Relaxed crystal structures

As2TeSe2 (R-3m), relaxed in r2SCAN+D4:
{"group": "R-3m", "cell": {"a": 3.871, "c": 28.631}, "sites": [["As", "6c", 0, 0, 0.4005], ["Se", "6c", 0, 0, 0.2168], ["Te", "3a", 0, 0, 0]]}

Sb2OTe2 (R-3m), relaxed in r2SCAN+D4:
{"group": "R-3m", "cell": {"a": 4.003, "c": 28.526}, "sites": [["Sb", "6c", 0, 0, 0.3778], ["Te", "6c", 0, 0, 0.2263], ["O", "3a", 0, 0, 0]]}

Cd2TeI2 (R-3m), relaxed in r2SCAN+D4:
{"group": "R-3m", "cell": {"a": 4.272, "c": 31.285}, "sites": [["Cd", "6c", 0, 0, 0.3893], ["I", "6c", 0, 0, 0.2224], ["Te", "3a", 0, 0, 0]]}

HgGa2Te2 (R-3m), relaxed in r2SCAN+D4:
{"group": "R-3m", "cell": {"a": 4.044, "c": 33.727}, "sites": [["Ga", "6c", 0, 0, 0.0757], ["Te", "6c", 0, 0, 0.2195], ["Hg", "3a", 0, 0, 0]]}
